Relaxed surfaces of OsP4 (P21/c)

Miller indices refer to the conventional cell with roughly a = 4.7 Å, b = 4.7 Å, c = 7.1 Å, beta = 80.5°. A slab's termination, or an adsorbate's site, needn't be the most stable one. Unless it was free, the lattice is the bulk crystal's, which may come from another functional.

A (11-1) slab (6 Os and 24 P atoms), relaxed in RPBE:
30
Lattice="6.7021 0 0 -2.4937 8.2396 0 0 0 21.454" pbc="T T F"
P 1.594 1.582 7.135
P 3.228 4.711 7.291
P 0.964 7.302 7.338
P 5.25 1.786 7.767
Os 5.406 4.057 7.894
P 1.224 3.607 7.954
Os 0.034 0.109 8.148
P -0.876 6.464 8.236
P 3.288 1.017 8.424
P 2.694 6.541 8.506
P 4.894 3.421 10.032
P 1.856 3.519 10.131
P -0.01 0.624 10.322
P -0.221 6.312 10.375
Os 3.359 1.708 10.727
Os 2.112 5.827 10.727
P 0.026 2.791 11.132
P 4.445 5.342 11.079
P 2.368 8.135 11.323
P -0.67 8.233 11.422
P 1.53 5.114 12.948
P 3.429 2.398 13.03
P 5.1 5.191 13.218
Os -0.018 3.306 13.306
P 2.999 8.048 13.5
Os -1.182 7.598 13.56
P 1.468 1.629 13.687
P 3.26 4.353 14.116
P 0.996 6.944 14.163
P 5.124 1.833 14.319

A (11-1) slab with H added as an adsorbate (1 H, 6 Os and 24 P atoms), relaxed in RPBE with the first 16 atoms held:
31
Lattice="6.7021 0 0 -2.4937 8.2396 0 0 0 21.454" pbc="T T F"
P 1.594 1.582 5.885
P 3.228 4.711 6.041
P 0.964 7.302 6.088
P 5.25 1.786 6.517
Os 5.406 4.057 6.644
P 1.224 3.607 6.704
Os 0.034 0.109 6.898
P -0.876 6.464 6.986
P 3.288 1.017 7.174
P 2.694 6.541 7.256
P 4.894 3.421 8.782
P 1.856 3.519 8.881
P -0.01 0.624 9.072
P -0.221 6.312 9.125
Os 3.359 1.708 9.477
Os 2.112 5.827 9.477
P 4.448 5.338 9.831
P 0.023 2.791 9.894
P 2.359 8.138 10.04
P 1.816 0 10.179
P 1.557 5.038 11.665
P 3.402 2.359 11.788
P 5.113 5.17 11.977
Os -0.018 3.303 12.066
P 3.032 8.083 12.206
Os -1.207 7.573 12.319
P 1.467 1.625 12.559
P 1.043 6.936 12.758
P 3.277 4.325 12.868
P 5.108 1.827 13.092
H 1.299 6.696 14.148

A (11-1) slab with H added as an adsorbate (1 H, 6 Os and 24 P atoms), relaxed in RPBE with the first 16 atoms held:
31
Lattice="6.7021 0 0 -2.4937 8.2396 0 0 0 21.454" pbc="T T F"
P 1.594 1.582 5.885
P 3.228 4.711 6.041
P 0.964 7.302 6.088
P 5.25 1.786 6.517
Os 5.406 4.057 6.644
P 1.224 3.607 6.704
Os 0.034 0.109 6.898
P -0.876 6.464 6.986
P 3.288 1.017 7.174
P 2.694 6.541 7.256
P 4.894 3.421 8.782
P 1.856 3.519 8.881
P -0.01 0.624 9.072
P -0.221 6.312 9.125
Os 3.359 1.708 9.477
Os 2.112 5.827 9.477
P 4.45 5.343 9.824
P 0.006 2.778 9.879
P 2.372 8.144 10.073
P 1.835 0.001 10.168
P 1.568 5.114 11.73
P 3.45 2.381 11.795
P 5.131 5.186 11.936
Os 0.029 3.333 12.192
Os -1.161 7.6 12.3
P 3.013 8.087 12.253
P 1.474 1.635 12.498
P 3.308 4.354 12.865
P 1.024 6.966 12.886
P 5.106 1.821 13.159
H -0.06 4.05 13.688
